Relaxed structures: BeMg on amorphous ZrO2

The learned potential PET-MAD made the oxide and the electrode by melting and quenching. DFT then relaxed the atoms toward forces of 0.1 eV/Å.

A periodic stack of oxide and electrode (Be39Mg38O84Zr42), relaxed in r2SCAN:
203
Lattice="10.5 0 0 0 10.5 0 0 0 25.8779" pbc="T T T"
Zr 2.222 2.64 0.031
Zr 2.246 8.387 0.204
Zr 9.874 0.56 0.296
O 0.71 9.536 0.371
Zr 7.562 3.061 0.464
O 3.551 4.244 0.575
Zr 10.015 5.752 0.555
O 3.873 6.78 0.899
O 5.982 9.761 0.944
O 1.243 6.712 0.978
O 3.488 1.323 1.054
O 6.538 7.193 1.191
O 1.023 4.139 1.324
O 0.908 1.578 1.514
O 6.188 1.918 1.645
O 8.829 4.431 1.624
O 6.109 4.524 1.58
O 8.718 9.616 1.68
O 8.731 1.69 1.794
Zr 2.612 5.393 1.945
O 9.249 6.931 2.033
O 3.112 9.196 2.023
Zr 4.887 8.054 2.194
Zr 7.185 0.251 2.455
Zr 2.468 0.604 2.649
Zr 7.51 5.955 2.609
Zr 10.335 2.896 2.86
Zr 5.566 3.26 3.239
Zr 9.598 8.532 3.276
O 3.669 4.37 3.437
O 3.158 6.953 3.471
O 5.732 9.472 3.548
O 5.705 6.784 3.593
O 0.73 9.858 3.584
O 4.119 1.764 3.68
O 1.552 2.091 3.902
O 7.255 4.329 3.925
O 0.343 4.501 3.966
O 6.559 1.46 4.18
O 8.174 7.192 4.224
O 8.257 9.766 4.265
O 0.462 7.341 4.387
O 9.551 1.759 4.462
O 2.94 10.383 4.644
Zr 2.215 8.425 4.742
Zr 4.887 0.305 5.1
Zr 4.207 5.981 5.132
Zr 6.641 8.231 5.073
Zr 3.048 2.943 5.202
O 5.038 3.92 5.414
Zr 0.679 0.672 5.472
Zr 0.648 5.696 5.535
O 4.434 8.268 5.61
Zr 8.047 0.988 5.702
Zr 7.608 4.619 5.97
O 2.482 4.731 6.002
O 6.298 6.327 5.972
O 6.519 10.075 6.16
O 1.157 9.339 6.275
O 4.313 1.665 6.489
O 1.779 1.957 6.503
O 7.395 2.693 6.516
O 9.371 5.316 6.473
O 9.641 0.648 6.876
Mg 5.549 3.051 7.268
Be 6.173 6.176 7.495
Mg 4.254 8.027 7.699
Mg 0.827 8.399 8
Mg 2.976 1.547 8.081
Mg 2.464 5.309 8.153
Mg 9.286 5.882 8.485
Mg 9.829 0.861 8.89
Be 6.713 4.762 8.901
Be 4.819 5.894 8.967
Mg 8.416 8.775 9.289
Be 4.734 3.775 9.548
Be 6.588 6.939 9.532
Mg 2.942 9.553 9.78
Mg 0.211 3.51 10.127
Be 1.573 1.182 10.177
Be 2.764 3.24 10.19
Mg 5.752 9.974 10.174
Mg 6.864 2.446 10.329
Be 4.5 7.377 10.518
Be 8.231 4.756 10.574
Be 3.532 5.27 10.575
Be 0.342 9.603 10.572
Be 3.839 1.347 10.739
Be 5.757 5.378 10.774
Mg 1.789 7.29 11.097
Mg 8.423 0.032 11.672
Mg 9.412 7.418 11.714
Be 0.196 1.175 11.803
Be 8.92 2.918 11.939
Be 1.888 4.543 11.893
Be 2.072 10.47 11.945
Be 2.181 2.222 11.968
Be 9.874 4.895 12.042
Be 3.967 8.874 12.107
Mg 4.529 3.437 12.165
Mg 6.47 7.832 12.233
Be 0.456 3.175 12.947
Mg 7.137 4.858 12.915
Mg 3.936 6.211 13.007
Mg 4.192 0.75 13.562
Be 1.343 1.194 13.603
Be 9.608 1.674 13.613
Mg 7.047 1.979 13.551
Mg 0.884 6.147 13.819
Mg 2.317 8.947 14.093
Be 4.794 8.316 14.292
Mg 10.185 9.817 14.316
Mg 2.52 3.487 14.474
Mg 9.287 4.043 14.718
Be 5.121 3.293 14.837
Mg 7.07 9.662 14.839
Mg 8.696 7.136 14.88
Be 0.398 2.148 15.244
Mg 5.869 6.109 15.401
Be 2.084 0.769 15.626
Be 5.857 1.381 15.626
Be 8.845 1.21 15.671
Be 0.521 7.666 15.927
Mg 3.084 7.035 16.044
Be 3.862 1.929 16.23
Mg 4.398 9.838 16.34
Mg 7.019 3.554 16.45
Mg 0.925 5.026 16.706
Be 1.359 9.399 16.675
Be 9.412 9.371 16.723
Be 0.253 0.701 16.815
Be 1.776 2.499 16.902
Mg 3.952 4.329 16.997
Be 8.79 5.498 16.983
Mg 7.309 0.529 17.535
Mg 7.255 7.725 17.595
Be 2.31 0.606 17.764
Mg 9.678 2.919 17.772
Be 9.816 7.246 17.83
Be 1.47 7.825 18.398
O 0.139 7.388 19.176
O 2.717 0.658 19.301
O 2.779 7.791 19.253
O 7.266 1.238 19.406
Mg 10.353 10.405 19.356
Zr 1.878 2.573 19.52
O 6.89 7.584 19.619
O 10.282 1.967 19.691
O 1.867 4.759 19.669
O 5.11 5.486 19.828
O 8.767 4.201 19.902
Zr 6.978 9.514 20.047
Zr 10.451 5.402 20.104
Zr 7.066 5.573 20.379
Zr 3.365 6.1 20.44
O 5.077 10.244 20.4
Zr 3.136 9.433 20.453
Zr 5.425 1.811 20.6
O 3.671 2.846 20.58
O 8.887 9.617 20.787
Zr 8.549 2.33 20.863
O 6.637 3.419 20.936
O 1.089 9.75 20.866
O 8.947 6.525 21.184
O 1.312 6.846 21.406
Zr 10.237 8.129 21.532
O 4.08 7.79 21.57
O 7.165 0.957 21.847
O 0.258 4.486 21.981
O 1.624 2.14 22.131
O 3.063 5.137 22.204
O 9.718 1.302 22.439
O 6.802 5.567 22.373
O 5.07 2.192 22.548
O 3.104 10 22.494
Zr 1.252 0.276 22.841
Zr 3.301 3.187 22.756
O 8.49 3.492 22.77
Zr 8.296 10.224 22.963
Zr 6.482 3.575 23.2
Zr 1.36 5.858 23.237
O 7.925 8.208 23.202
O 10.342 9.393 23.184
Zr 8.545 6.218 23.395
Zr 10.352 3.034 23.534
Zr 4.28 8.481 23.498
O 4.751 4.403 24.015
O 5.89 9.818 24.063
O 1.771 3.865 24.213
O 2.523 7.383 24.21
O 10.144 5.181 24.44
O 3.523 1.907 24.501
O 5.572 7.248 24.627
O 0.854 1.317 24.668
O 6.436 2.126 24.875
O 7.166 4.685 24.996
O 8.371 10.26 25.022
O 3.585 9.6 25.149
O 9.272 2.534 25.314
Zr 4.966 0.732 25.407
O 8.645 7.035 25.357
Zr 7.164 8.476 25.396
Zr 5.233 5.432 25.64

A periodic stack of oxide and electrode (Be39Mg38O84Zr42), relaxed in r2SCAN:
203
Lattice="10.5 0 0 0 10.5 0 0 0 26.2436" pbc="T T T"
Zr 6.721 8.742 0.124
Zr 4.288 0.327 0.386
Zr 8.033 2.114 0.415
Zr 3.833 3.76 0.71
O 7.05 0.323 0.92
O 7.681 4.218 1.02
O 2.003 2.96 1.118
O 10.438 5.277 1.087
O 6.114 6.93 1.134
Zr 9.848 7.209 1.182
O 2.438 0.15 1.298
O 9.953 2.784 1.274
O 5.023 9.205 1.377
O 8.29 8.661 1.515
O 4.797 1.963 1.674
O 2.629 7.765 1.665
O 0.077 0.291 1.923
O 4.04 5.192 2.106
Zr 4.433 7.379 2.347
Zr 8.52 10.422 2.448
O 7.88 2.045 2.625
Zr 9.044 4.28 2.592
Zr 1.1 2.074 2.666
O 0.135 8.242 2.804
Zr 1.837 9.287 2.761
O 8.942 6.349 2.919
Zr 5.936 1.604 3.418
O 2.777 2.988 3.692
O 0.102 3.459 3.734
O 6.869 10.246 3.722
O 3.582 8.801 3.765
O 1.615 0.529 4.091
O 5.798 3.525 4.065
Zr 3.966 4.708 4.217
O 5.171 6.513 4.21
Zr 9.542 7.615 4.458
O 8.452 4.356 4.602
O 9.346 9.962 4.565
O 2.42 5.843 4.686
O 4.412 0.894 4.758
O 7.03 1.615 5.447
O 1 8.542 5.367
Zr 2.844 2.09 5.506
O 10.292 6.166 5.509
O 7.796 7.914 5.473
Zr 3.846 9.592 5.575
Zr 7.57 10.2 5.716
Zr 7.056 3.612 5.753
Zr 10.315 4.041 5.84
Zr 0.41 0.026 5.972
O 0.789 2.173 6.02
O 3.834 3.679 5.996
Zr 5.974 7.093 6.07
O 5.769 9.284 6.17
Zr 1.736 6.749 6.279
O 3.803 7.536 6.349
O 2.451 0.202 6.55
O 6.2 5.187 6.688
O 8.799 3.444 6.973
O 9.116 0.398 7.064
O 1.167 4.955 7.162
Be 5.587 9.41 7.811
Be 4.019 7.769 7.936
Mg 8.471 1.999 8.243
Mg 2.829 10.184 8.429
Be 9.524 10.194 8.443
Mg 5.732 4.81 8.649
Mg 5.353 1.376 8.764
Be 0.573 8.858 8.793
Be 5.933 7.497 8.905
Mg 1.68 5.21 9.059
Mg 8.635 7.349 9.102
Be 2.31 7.696 9.253
Be 0.693 0.434 9.733
Be 4.07 6.473 9.755
Mg 7.138 9.831 10.009
Be 0.489 7.464 10.424
Be 9.233 1.046 10.462
Mg 0.516 2.937 10.507
Mg 4.393 8.825 10.555
Be 9.851 9.479 10.583
Mg 3.01 1.33 10.77
Be 1.675 9.276 10.761
Mg 6.825 2.534 10.934
Mg 3.766 4.29 11.149
Be 2.381 6.711 11.146
Mg 6.356 6.495 11.193
Be 0.556 5.634 11.503
Be 5.367 0.551 11.602
Mg 8.677 4.839 11.644
Be 8.428 0.097 12.177
Be 9.114 2.282 12.235
Mg 8.985 7.806 12.225
Mg 0.582 0.66 12.548
Be 2.164 2.931 12.741
Be 0.192 3.816 12.801
Be 4.277 2.133 12.876
Mg 4.047 6.755 13.043
Mg 1.218 8.076 13.017
Be 1.914 5.356 13.095
Mg 6.436 8.921 13.085
Mg 3.526 9.989 13.123
Mg 6.168 4.325 13.413
Mg 6.746 1.327 13.798
Be 10.232 5.757 13.75
Be 3.563 3.967 13.944
Be 7.91 6.372 13.982
Be 2.808 1.912 14.598
Mg 8.926 3.495 14.578
Be 1.437 4.023 14.646
Be 5.847 6.843 14.811
Mg 9.163 10.005 14.851
Be 4.766 2.556 15.146
Be 1.243 6.734 15.092
Be 4.411 0.39 15.331
Be 2.97 5.588 15.282
Be 9.559 7.237 15.346
Be 3.175 7.957 15.291
Be 5.276 8.896 15.428
Mg 1.666 10.055 15.426
Be 7.434 8.059 15.533
Be 4.931 4.684 15.611
Be 6.715 3.081 15.829
Mg 0.671 2.13 16.205
Be 2.992 3.638 16.156
Mg 7.421 5.501 16.42
Mg 6.695 0.351 16.563
Be 3.312 1.626 16.65
Mg 0.114 5.004 16.681
Mg 4.719 6.893 17.099
Mg 1.335 7.777 17.413
Mg 8.503 2.671 17.634
Mg 3.825 9.837 17.664
Mg 5.101 3.242 17.792
Mg 8.689 8.035 18.069
Mg 0.338 0.075 18.359
Mg 2.345 2.265 18.855
O 1.919 6.87 19.126
O 5.204 4.1 19.625
Mg 5.826 6.027 19.554
O 9.504 6.844 19.62
O 8.289 2.552 19.731
O 7.714 8.872 19.74
O 4.022 9.602 19.659
O 1.571 3.792 19.937
Zr 7.747 0.327 20.086
O 9.771 0.373 20.141
Zr 0.565 5.641 20.067
Zr 3.277 7.793 20.262
Zr 10.334 2.549 20.381
O 6.024 1.367 20.495
O 3.483 2.324 20.55
Zr 6.759 3.46 20.825
O 4.507 6.376 21.034
Zr 4.166 0.578 21.089
Zr 3.459 4.271 21.103
O 7.171 5.591 21.074
Zr 8.352 7.452 21.163
O 9.864 4.404 21.334
O 2.01 5.751 21.643
O 1.996 8.662 21.597
Zr 0.536 10.236 21.705
O 9.708 8.692 22.029
O 7.804 0.264 22.243
O 10.36 1.741 22.284
O 5.248 4.139 22.331
O 6.692 8.031 22.307
O 4.537 9.333 22.384
O 2.432 0.435 22.466
O 7.688 2.95 22.594
O 4.92 1.379 23.007
O 2.777 3.656 23.002
Zr 5.755 6.385 22.965
O 8.995 6.566 23.011
Zr 9.016 4.555 23.219
Zr 6.309 9.895 23.364
Zr 2.868 8.827 23.508
O 3.793 6.913 23.608
Zr 8.989 1.21 23.814
Zr 2.127 5.645 23.764
Zr 2.78 1.819 23.882
O 0.092 10.132 23.867
Zr 5.872 2.99 24.026
O 7.074 4.97 23.994
O 1.287 7.537 23.963
O 0.28 4.944 24.231
Zr 9.699 8.15 24.169
O 7.955 9.288 24.555
O 7.08 1.534 24.72
O 6.109 7.24 24.819
O 9.172 3.154 24.865
O 2.724 10.235 25.032
O 1.175 1.962 25.055
O 5.363 9.864 25.145
O 4.157 2.116 25.373
O 5.331 4.31 25.645
O 2.497 4.683 25.584
O 9.387 0.772 25.815
O 8.629 6.86 25.777
Zr 0.762 0.063 26.042
Zr 0.54 3.794 25.996
Zr 6.886 5.653 26.006
O 0.153 8.619 26.103

A periodic stack of oxide and electrode (Be39Mg38O84Zr42), relaxed in r2SCAN:
203
Lattice="10.5 0 0 0 10.5 0 0 0 25.7299" pbc="T T T"
O 4.246 3.269 0.013
Zr 8.388 9.473 0.086
O 4.739 10.355 0.113
Zr 2.277 5.821 0.166
Zr 8.179 2.592 0.256
Zr 6.538 6.456 0.281
O 0.904 1.065 0.525
O 6.25 1.869 0.813
Zr 2.386 2.507 0.756
O 4.566 6.865 0.773
O 8.645 0.769 1.08
O 6.761 4.524 1.106
O 2.356 7.759 1.268
O 8.274 6.809 1.421
O 6.783 9.139 1.381
O 0.51 5.964 1.749
O 2.917 4.433 1.835
O 9.609 9.13 1.84
O 3.8 1.493 1.914
Zr 5.205 3.517 1.927
Zr 5.7 0.306 2.119
Zr 9.195 5.058 2.076
O 9.017 2.955 2.184
Zr 10.309 0.775 2.297
Zr 0.708 7.907 2.595
O 1.374 2.252 2.691
O 4.152 9.428 2.759
O 6.173 6.985 2.91
Zr 4.129 7.433 2.871
Zr 7.797 8.285 3.028
O 1.318 9.925 2.981
O 5.916 2.164 3.24
O 7.029 10.166 3.625
Zr 2.879 0.736 3.685
Zr 1.9 4.181 3.651
O 2.229 6.862 3.741
O 10.426 4.319 3.842
O 5.129 4.551 3.779
O 7.876 4.816 3.79
O 9.635 7.567 3.917
O 9.691 1.163 4.205
O 3.245 2.744 4.212
Zr 8.877 3.034 4.485
Zr 6.453 5.949 4.837
O 4.56 0.661 4.949
O 4.528 7.024 4.876
Zr 5.135 2.89 5.119
O 7.311 8.008 5.064
O 1.908 0.529 5.502
O 7.138 2.015 5.532
O 2.401 4.756 5.594
Zr 6.949 10.492 5.628
Zr 2.684 6.849 5.839
Zr 9.194 7.588 6.035
O 9.893 2.816 6.222
O 8.246 5.888 6.224
O 8.947 9.915 6.221
Zr 0.075 0.821 6.306
O 5.885 4.591 6.341
O 0.74 7.434 6.252
O 3.799 2.603 6.845
Be 2.808 3.854 6.792
Zr 3.548 0.256 6.908
O 3.118 8.641 6.882
O 5.588 10.303 7.049
Mg 7.559 4.765 7.656
Mg 1.173 8.523 7.921
Be 8.993 9.721 7.868
Mg 0.098 3.277 8.044
Mg 4.803 5.52 7.982
Be 3.716 7.984 8.188
Mg 6.333 10.191 8.848
Mg 3.497 2.66 8.978
Mg 1.896 5.49 8.989
Mg 1.182 0.589 9.142
Mg 7.968 7.806 9.349
Mg 8.821 1.366 9.807
Be 5.186 7.608 9.752
Be 6.587 5.726 9.909
Be 3.835 9.433 10.055
Mg 6.254 3.198 10.155
Be 2.89 7.502 10.181
Mg 9.068 4.669 10.263
Be 4.822 0.85 10.466
Mg 0.251 7.515 10.638
Mg 4.217 5.261 10.859
Be 2.774 0.75 11.144
Mg 1.347 3.211 11.084
Be 5.899 9.273 11.129
Be 6.428 7.168 11.492
Be 2.236 9.025 11.703
Be 4.061 2.341 11.818
Be 4.268 7.935 11.783
Be 6.93 5.107 12.024
Mg 0.365 0.333 12.066
Mg 8.37 8.987 12.245
Mg 6.748 1.376 12.27
Be 9.503 2.759 12.31
Be 5.282 3.894 12.682
Mg 2.253 6.377 12.707
Be 3.139 3.879 12.988
Mg 9.675 5.757 12.95
Mg 4.319 10.394 13.029
Be 0.396 8.386 13.074
Be 5.891 8.368 13.106
Be 2.323 1.876 13.171
Be 5.213 6.128 13.194
Be 0.899 3.77 13.52
Be 8.791 1.207 13.704
Be 7.224 6.795 13.729
Be 0.237 1.819 14.135
Be 4.459 2.538 14.094
Be 6.664 4.571 14.162
Be 9.099 3.4 14.449
Be 9.811 9.909 14.351
Be 4.348 4.715 14.599
Be 9.099 7.761 14.605
Mg 1.857 10.175 14.742
Mg 7.158 9.74 14.917
Mg 4.41 7.762 15.027
Be 8.316 5.614 15.12
Mg 6.813 2.138 15.163
Mg 1.302 7.371 15.284
Mg 2.409 2.94 15.529
Be 5.831 5.719 15.763
Mg 0.165 4.841 15.961
Be 7.274 7.234 15.97
Mg 4.483 0.713 16.064
Be 5.007 3.528 16.242
Mg 9.31 1.095 16.306
Be 9.983 8.906 16.276
Be 9.295 6.907 16.558
Mg 7.828 4.165 17.056
Mg 3.345 5.557 17.084
Be 5.694 7.269 17.477
Mg 3.423 8.796 17.497
Mg 1.128 0.008 17.841
Mg 7.948 8.932 17.786
Mg 0.415 2.901 17.984
Mg 0.712 7.352 18.053
Mg 3.399 2.874 18.345
Zr 6.474 1.514 18.515
O 8.117 0.327 18.813
O 7.44 3.473 18.949
O 5.753 6.519 18.903
O 3.307 4.819 19.176
O 4.964 2.623 19.577
Zr 5.435 4.752 19.702
O 1.439 6.967 19.821
O 7.854 8.358 19.798
Zr 5.661 8.559 19.842
O 0.54 10.301 19.772
O 5.637 0.114 19.971
O 0.299 3.188 19.992
Zr 1.437 5.02 20.253
O 9.647 5.438 20.376
Zr 9.086 10.028 20.44
Zr 8.729 3.567 20.6
Zr 1.979 8.865 20.712
O 2.954 0.283 20.863
O 3.957 8.139 20.886
O 7.167 5.096 21.041
Zr 1.185 1.489 21.068
O 9.385 1.497 21.246
Zr 8.447 6.854 21.202
Zr 4.563 1.451 21.279
O 2.81 2.819 21.263
O 10.006 8.274 21.347
O 6.873 2.446 21.557
O 4.7 5.148 21.64
O 6.365 7.671 21.867
O 7.875 10.046 22.122
O 1.246 4.816 22.313
O 0.91 10.177 22.348
O 2.096 7.598 22.418
Zr 4.034 6.863 22.576
O 8.739 3.84 22.707
Zr 6.365 4.213 22.818
O 5.192 0.359 22.952
Zr 8.081 1.456 22.955
O 0.987 2.273 22.951
O 4.661 2.906 23.027
O 9.322 6.533 23.072
Zr 2.686 3.562 23.291
Zr 6.375 9.149 23.317
Zr 0.344 8.062 23.355
Zr 10.182 4.814 23.899
O 3.28 5.53 24.045
O 4.596 8.206 23.965
Zr 0.866 0.645 24.229
O 6.9 2.732 24.248
O 6.287 5.588 24.21
O 7.23 0.182 24.543
O 9.432 1.789 24.46
O 9.902 9.484 24.477
O 2.834 1.616 24.552
O 1.945 9.319 24.624
Zr 5.101 1.598 24.741
O 0.729 6.525 24.726
O 7.303 8.031 24.766
O 1.46 3.963 25.111
Zr 3.517 8.817 25.605
O 9.207 4.43 25.683

A periodic stack of oxide and electrode (Be39Mg38O84Zr42), relaxed in r2SCAN:
203
Lattice="10.5 0 0 0 10.5 0 0 0 26.9594" pbc="T T T"
O 4.861 2.758 0.04
Zr 3.752 7.615 0.361
Zr 7.266 6.029 0.485
Zr 9.038 9.455 0.513
O 2.842 0.701 0.577
Zr 10.133 4.352 0.551
O 5.038 9.271 0.568
O 8.897 2.58 0.702
O 1.43 3.003 0.814
O 5.288 6.469 0.934
O 2.038 8.537 1.028
Zr 6.804 2.541 1.11
O 0.225 0.298 1.214
O 7.468 8.116 1.272
O 1.104 5.393 1.391
O 9.996 8.096 1.639
O 5.572 1.042 1.736
O 6.493 4.404 1.706
O 8.851 5.509 1.798
O 8.116 0.052 1.894
O 3.59 4.29 1.978
Zr 2.075 10.21 2.229
Zr 6.19 9.654 2.31
Zr 1.161 7.069 2.408
Zr 9.66 1.582 2.555
O 3.397 7.135 2.595
O 10.189 3.527 2.825
Zr 5.081 5.69 2.842
Zr 1.931 3.574 2.987
O 7.693 2.366 3.126
Zr 8.372 7.356 3.103
O 3.886 10.008 3.25
O 1.323 1.399 3.358
Zr 7.973 4.44 3.503
O 6.151 8.069 3.66
O 1.529 8.843 3.794
O 10.305 6.842 3.864
O 5.991 4.325 4.133
O 1.815 5.222 4.064
O 6.321 0.179 4.242
O 3.478 2.802 4.342
O 9.474 1.018 4.479
Zr 3.522 7.96 4.571
O 8.042 6.049 4.746
O 8.649 8.671 4.738
Zr 4.308 0.966 4.768
O 4.424 6.156 4.825
Zr 7.585 1.623 5.25
Zr 0.089 8.116 5.446
Zr 0.812 1.176 5.52
Zr 6.759 8.951 5.593
O 8.285 3.553 5.665
Zr 4.769 4.141 5.732
O 5.582 2.153 5.838
O 0.808 3.239 5.803
O 4.592 9.187 5.843
O 2.056 7.366 5.861
O 2.739 0.574 5.966
Zr 1.422 5.201 6.062
O 0.226 9.896 6.356
O 7.612 0.03 6.542
Zr 7.851 5.524 6.749
O 10.197 6.416 6.696
O 3.173 4.796 6.871
O 7.02 7.507 6.967
Mg 9.73 3.102 7.058
O 6.073 4.658 7.185
Mg 3.243 9.759 7.409
Mg 9.282 10.398 7.689
Be 10.184 5.96 8.268
Be 7.278 7.617 8.495
Mg 3.265 5.639 8.739
Be 9.296 4.186 9.176
Be 9.984 1.893 9.291
Mg 6.155 4.439 9.265
Be 8.287 6.001 9.352
Mg 4.648 1.13 9.564
Be 0.985 4.688 9.626
Be 9.237 8.066 9.627
Mg 4.684 8.612 9.89
Be 0.091 10.043 10.048
Be 2.454 10.161 10.007
Mg 1.496 7.75 10.219
Be 8.23 2.461 10.287
Mg 7.573 10.21 10.318
Be 1.308 1.506 10.421
Be 9.906 5.859 10.595
Mg 3.167 3.593 10.844
Be 10.195 3.379 10.986
Be 8.138 4.463 10.99
Mg 7.145 7.165 11.155
Be 9.841 1.109 11.385
Be 3.099 1.079 11.605
Mg 6.044 2.413 11.72
Be 3.141 9.204 11.905
Be 1.289 10.322 11.892
Mg 4.124 6.636 12.06
Be 4.929 10.459 12.06
Mg 9.765 8.528 12.194
Mg 1.337 5.568 12.344
Be 8.65 2.567 12.414
Mg 1.099 2.334 12.942
Mg 9.121 4.854 13.296
Mg 7.387 10.266 13.321
Be 3.103 0.147 13.531
Be 4.649 8.935 13.594
Mg 3.916 2.901 13.821
Mg 6.902 7.092 14.122
Mg 1.624 8.592 14.157
Be 5.102 0.449 14.269
Be 10.015 6.96 14.424
Mg 6.897 2.671 14.509
Mg 9.571 1.619 15.041
Mg 0.938 4.674 15.354
Mg 3.978 6.792 15.4
Be 5.943 9.222 15.467
Be 3.703 9.753 15.523
Mg 2.182 1.36 15.768
Mg 8.75 8.753 15.933
Be 7.487 0.446 16.037
Mg 8.496 5.6 16.169
Be 0.449 7.463 16.38
Mg 5.69 4.326 16.636
Be 6.367 7.28 16.759
Be 7.607 2.498 16.89
Be 3.046 4.434 16.948
Be 2.456 8.433 16.882
Mg 5.319 1.005 16.951
Be 1.984 6.199 17.088
Be 4.632 8.666 17.075
Be 6.745 9.304 17.486
Mg 0.56 10.225 17.679
Mg 10.472 2.733 17.757
Be 10.47 5.467 17.817
Be 3.253 10.268 17.833
Mg 4.293 6.359 18.284
Mg 3.133 2.388 18.369
Mg 8.132 0.639 18.647
Mg 8.045 4.241 18.614
Be 1.711 4.777 18.857
Mg 8.347 7.465 18.906
Mg 1.081 7.616 18.943
Be 5.088 9.498 18.871
O 10.168 1.022 19.015
O 3.583 2.505 20.349
O 8.313 5.283 20.292
O 4.683 6.049 20.287
O 1.84 4.727 20.445
O 4.841 9.174 20.372
O 2.22 7.725 20.574
Zr 3.844 0.573 20.738
O 7.141 7.66 20.689
O 8.059 0.506 20.825
Zr 10.219 4.672 20.905
Zr 10.124 1.115 21.031
O 8.977 2.869 21.02
Zr 3.759 4.312 21.186
O 5.984 3.829 21.415
Zr 6.741 5.809 21.412
Zr 6.717 9.506 21.361
Zr 3.984 7.617 21.494
O 5.654 0.893 21.694
Zr 7.23 2.243 21.972
O 10.33 6.449 21.959
Zr 0.773 8.169 21.959
O 0.959 2.201 22.093
O 2.78 10.088 22.117
O 10.298 9.934 22.228
O 4.831 6.016 22.826
O 5.146 8.729 22.866
O 9.991 4.244 23.04
O 2.86 4.269 22.968
O 2.545 7.662 23.13
O 7.684 5.801 23.217
O 7.575 9.101 23.206
O 8.598 1.206 23.493
O 7.018 3.059 23.847
Zr 1.181 3.337 23.75
O 10.287 8.006 24.014
Zr 3.257 9.539 24.018
Zr 9.768 6.02 24.106
Zr 9.272 9.799 24.092
Zr 3.148 5.995 24.371
O 1.198 5.413 24.528
Zr 6.304 4.851 24.557
Zr 6.215 8.574 24.725
O 4.932 10.329 24.945
O 1.84 10.438 25.021
O 4.439 4.583 25.136
O 4.03 7.896 25.225
Zr 8.318 2.238 25.312
O 2.402 2.668 25.384
O 10.327 2.946 25.498
O 6.534 6.712 25.501
O 7.995 9.032 25.685
O 9.701 0.388 25.83
O 9.323 5.718 26.119
O 7.262 4.071 26.19
Zr 1.091 1.319 26.37
O 6.91 1.255 26.351
O 2.899 5.949 26.481
Zr 4.754 0.743 26.777
Zr 3.255 3.927 26.897
